Relaxed structures from a DFT study of HF adsorbed on Ir(211) precovered with 3.7 N per nm²

They can include metastable forms and reference structures, such as a clean host or a free molecule. Learned potentials proposed many of the starting structures, and made any amorphous part.

A slab (FHIr72N4), relaxed in rev-vdW-DF2 with the first 36 atoms held:
78
Lattice="10.5678 0 0 -2.1136 10.3543 0 0 0 25" pbc="T T F"
Ir 9.511 0.863 6
Ir 7.397 2.589 6
Ir 5.284 4.314 6
Ir 3.17 6.04 6
Ir 1.057 7.766 6
Ir -1.057 9.492 6
Ir 3.523 0 6.788
Ir 1.409 1.726 6.788
Ir -0.705 3.451 6.788
Ir 7.75 5.177 6.788
Ir 5.636 6.903 6.788
Ir 3.523 8.629 6.788
Ir 5.988 0.863 7.575
Ir 3.875 2.589 7.575
Ir 1.761 4.314 7.575
Ir -0.352 6.04 7.575
Ir 8.102 7.766 7.575
Ir 5.988 9.492 7.575
Ir 0 0 8.363
Ir 8.454 1.726 8.363
Ir 6.341 3.451 8.363
Ir 4.227 5.177 8.363
Ir 2.114 6.903 8.363
Ir 0 8.629 8.363
Ir 2.466 0.863 9.151
Ir 0.352 2.589 9.151
Ir 8.806 4.314 9.151
Ir 6.693 6.04 9.151
Ir 4.579 7.766 9.151
Ir 2.466 9.492 9.151
Ir 7.045 0 9.938
Ir 4.932 1.726 9.938
Ir 2.818 3.451 9.938
Ir 0.705 5.177 9.938
Ir -1.409 6.903 9.938
Ir 7.045 8.629 9.938
Ir 9.499 0.854 10.698
Ir 7.386 2.567 10.698
Ir 5.266 4.298 10.706
Ir 3.156 6.033 10.701
Ir 1.043 7.742 10.702
Ir -1.075 9.473 10.709
Ir 1.389 10.331 11.447
Ir 1.394 1.722 11.478
Ir 9.855 3.435 11.481
Ir 7.733 5.151 11.455
Ir 5.619 6.901 11.479
Ir 3.516 8.613 11.477
Ir 1.792 4.324 12.245
Ir 6.02 9.501 12.247
Ir 5.991 0.861 12.276
Ir 3.866 2.602 12.267
Ir -0.353 6.037 12.279
Ir 8.093 7.779 12.265
Ir -0.005 0.02 13.12
Ir 8.458 1.72 13.102
Ir 6.349 3.452 13.076
Ir 4.221 5.197 13.119
Ir 2.116 6.903 13.115
Ir 0.016 8.627 13.088
Ir 2.458 0.791 13.751
Ir 0.305 2.532 13.825
Ir 8.755 4.334 13.781
Ir 6.682 5.975 13.752
Ir 4.525 7.71 13.828
Ir 2.416 9.512 13.765
Ir 6.993 0.088 14.562
Ir 4.988 1.699 14.635
Ir 0.652 5.253 14.554
Ir -1.348 6.878 14.632
Ir 2.842 3.45 14.715
Ir 7.065 8.63 14.713
N 1.008 3.551 15.352
N 5.232 8.737 15.351
H 7.751 2.496 15.811
N 4.174 2.805 15.836
N 8.396 7.976 15.831
F 8.139 3.27 16.209

A slab (FHIr72N4), relaxed in rev-vdW-DF2 with the first 36 atoms held:
78
Lattice="10.5678 0 0 -2.1136 10.3543 0 0 0 25" pbc="T T F"
Ir 9.511 0.863 6
Ir 7.397 2.589 6
Ir 5.284 4.314 6
Ir 3.17 6.04 6
Ir 1.057 7.766 6
Ir -1.057 9.492 6
Ir 3.523 0 6.788
Ir 1.409 1.726 6.788
Ir -0.705 3.451 6.788
Ir 7.75 5.177 6.788
Ir 5.636 6.903 6.788
Ir 3.523 8.629 6.788
Ir 5.988 0.863 7.575
Ir 3.875 2.589 7.575
Ir 1.761 4.314 7.575
Ir -0.352 6.04 7.575
Ir 8.102 7.766 7.575
Ir 5.988 9.492 7.575
Ir 0 0 8.363
Ir 8.454 1.726 8.363
Ir 6.341 3.451 8.363
Ir 4.227 5.177 8.363
Ir 2.114 6.903 8.363
Ir 0 8.629 8.363
Ir 2.466 0.863 9.151
Ir 0.352 2.589 9.151
Ir 8.806 4.314 9.151
Ir 6.693 6.04 9.151
Ir 4.579 7.766 9.151
Ir 2.466 9.492 9.151
Ir 7.045 0 9.938
Ir 4.932 1.726 9.938
Ir 2.818 3.451 9.938
Ir 0.705 5.177 9.938
Ir -1.409 6.903 9.938
Ir 7.045 8.629 9.938
Ir 9.501 0.849 10.709
Ir 7.383 2.571 10.701
Ir 5.27 4.29 10.701
Ir 3.152 6.022 10.71
Ir 1.045 7.749 10.719
Ir -1.076 9.473 10.695
Ir 3.517 8.625 11.44
Ir 1.395 1.708 11.471
Ir 9.847 3.432 11.461
Ir 7.735 5.161 11.47
Ir 5.609 6.879 11.472
Ir 1.401 10.324 11.48
Ir 3.885 2.598 12.247
Ir 5.99 9.503 12.244
Ir 5.995 0.86 12.303
Ir 1.763 4.321 12.309
Ir -0.343 6.051 12.256
Ir 8.103 7.774 12.294
Ir 0.008 0.012 13.108
Ir 8.467 1.742 13.103
Ir 6.356 3.463 13.111
Ir 4.251 5.145 13.079
Ir 2.086 6.871 13.137
Ir -0.037 8.654 13.087
Ir 2.441 0.835 13.769
Ir 0.348 2.581 13.772
Ir 8.779 4.282 13.759
Ir 6.689 6.043 13.781
Ir 4.606 7.734 13.832
Ir 2.452 9.54 13.873
Ir 7.054 0.111 14.639
Ir 4.979 1.688 14.633
Ir 2.745 3.47 14.638
Ir 0.702 5.071 14.648
Ir 9.084 6.925 14.631
Ir 7.082 8.581 14.632
N 2.862 7.823 14.712
N 4.03 2.787 15.758
N -0.241 6.197 15.761
N 6.164 9.704 15.773
H 2.896 6.883 16.267
F 2.961 6.205 16.933

A slab (FHIr72N4), relaxed in rev-vdW-DF2 with the first 36 atoms held:
78
Lattice="10.5678 0 0 -2.1136 10.3543 0 0 0 25" pbc="T T F"
Ir 9.511 0.863 6
Ir 7.397 2.589 6
Ir 5.284 4.314 6
Ir 3.17 6.04 6
Ir 1.057 7.766 6
Ir -1.057 9.492 6
Ir 3.523 0 6.788
Ir 1.409 1.726 6.788
Ir -0.705 3.451 6.788
Ir 7.75 5.177 6.788
Ir 5.636 6.903 6.788
Ir 3.523 8.629 6.788
Ir 5.988 0.863 7.575
Ir 3.875 2.589 7.575
Ir 1.761 4.314 7.575
Ir -0.352 6.04 7.575
Ir 8.102 7.766 7.575
Ir 5.988 9.492 7.575
Ir 0 0 8.363
Ir 8.454 1.726 8.363
Ir 6.341 3.451 8.363
Ir 4.227 5.177 8.363
Ir 2.114 6.903 8.363
Ir 0 8.629 8.363
Ir 2.466 0.863 9.151
Ir 0.352 2.589 9.151
Ir 8.806 4.314 9.151
Ir 6.693 6.04 9.151
Ir 4.579 7.766 9.151
Ir 2.466 9.492 9.151
Ir 7.045 0 9.938
Ir 4.932 1.726 9.938
Ir 2.818 3.451 9.938
Ir 0.705 5.177 9.938
Ir -1.409 6.903 9.938
Ir 7.045 8.629 9.938
Ir 9.495 0.848 10.695
Ir 7.383 2.565 10.7
Ir 5.264 4.295 10.712
Ir 3.159 6.022 10.72
Ir 1.038 7.746 10.69
Ir -1.068 9.477 10.705
Ir 5.63 6.899 11.439
Ir 1.392 1.704 11.467
Ir 9.847 3.435 11.47
Ir 7.722 5.155 11.475
Ir 3.515 8.598 11.48
Ir 1.392 10.337 11.475
Ir 5.997 0.874 12.246
Ir 8.101 7.776 12.247
Ir 3.874 2.59 12.312
Ir 1.77 4.324 12.255
Ir -0.35 6.046 12.291
Ir 5.994 9.49 12.3
Ir 0.009 0.018 13.086
Ir 8.469 1.737 13.108
Ir 6.367 3.418 13.079
Ir 4.198 5.143 13.131
Ir 2.075 6.927 13.084
Ir 0.009 8.637 13.09
Ir 2.458 0.852 13.788
Ir 0.322 2.559 13.759
Ir 8.808 4.323 13.786
Ir 6.729 6.012 13.841
Ir 2.442 9.463 13.77
Ir 4.569 7.827 13.871
Ir 4.864 1.747 14.637
Ir 2.821 3.352 14.649
Ir 0.636 5.202 14.631
Ir -1.364 6.861 14.635
Ir 7.065 8.747 14.639
Ir 4.986 10.325 14.634
N 4.984 6.11 14.677
N 6.142 1.06 15.764
N 1.876 4.471 15.766
N 8.385 8.095 15.756
H -0.99 9.553 16.268
F -0.392 10.288 16.372

A slab (FHIr72N4), relaxed in rev-vdW-DF2 with the first 36 atoms held:
78
Lattice="10.5678 0 0 -2.1136 10.3543 0 0 0 25" pbc="T T F"
Ir 9.511 0.863 6
Ir 7.397 2.589 6
Ir 5.284 4.314 6
Ir 3.17 6.04 6
Ir 1.057 7.766 6
Ir -1.057 9.492 6
Ir 3.523 0 6.788
Ir 1.409 1.726 6.788
Ir -0.705 3.451 6.788
Ir 7.75 5.177 6.788
Ir 5.636 6.903 6.788
Ir 3.523 8.629 6.788
Ir 5.988 0.863 7.575
Ir 3.875 2.589 7.575
Ir 1.761 4.314 7.575
Ir -0.352 6.04 7.575
Ir 8.102 7.766 7.575
Ir 5.988 9.492 7.575
Ir 0 0 8.363
Ir 8.454 1.726 8.363
Ir 6.341 3.451 8.363
Ir 4.227 5.177 8.363
Ir 2.114 6.903 8.363
Ir 0 8.629 8.363
Ir 2.466 0.863 9.151
Ir 0.352 2.589 9.151
Ir 8.806 4.314 9.151
Ir 6.693 6.04 9.151
Ir 4.579 7.766 9.151
Ir 2.466 9.492 9.151
Ir 7.045 0 9.938
Ir 4.932 1.726 9.938
Ir 2.818 3.451 9.938
Ir 0.705 5.177 9.938
Ir -1.409 6.903 9.938
Ir 7.045 8.629 9.938
Ir 9.503 0.857 10.71
Ir 7.391 2.565 10.713
Ir 5.261 4.294 10.703
Ir 3.159 6.024 10.697
Ir 1.045 7.751 10.704
Ir -1.073 9.475 10.695
Ir -0.703 3.449 11.435
Ir 1.383 1.719 11.481
Ir 7.734 5.139 11.465
Ir 5.618 6.891 11.483
Ir 3.514 8.604 11.476
Ir 1.385 10.338 11.466
Ir -0.34 6.04 12.247
Ir 6.01 9.519 12.235
Ir 5.987 0.855 12.299
Ir 3.88 2.596 12.253
Ir 1.757 4.316 12.303
Ir 8.096 7.757 12.288
Ir 6.304 3.462 13.075
Ir 4.231 5.19 13.107
Ir 2.122 6.913 13.101
Ir 0.005 8.632 13.097
Ir -2.099 10.328 13.103
Ir 8.43 1.684 13.161
Ir 2.441 0.826 13.778
Ir 8.775 4.331 13.833
Ir 6.712 5.988 13.777
Ir 4.528 7.687 13.836
Ir 2.413 9.495 13.763
Ir 0.409 2.589 13.862
Ir 4.977 1.66 14.637
Ir 2.779 3.496 14.638
Ir 0.815 5.21 14.643
Ir 9.12 6.94 14.637
Ir 7.107 8.582 14.569
Ir 4.842 10.332 14.58
N 9.223 2.656 14.7
N 5.361 8.65 15.369
N 4.057 2.789 15.754
N -0.174 6.261 15.78
H -1.213 9.823 15.817
F 1.574 0.009 16.221
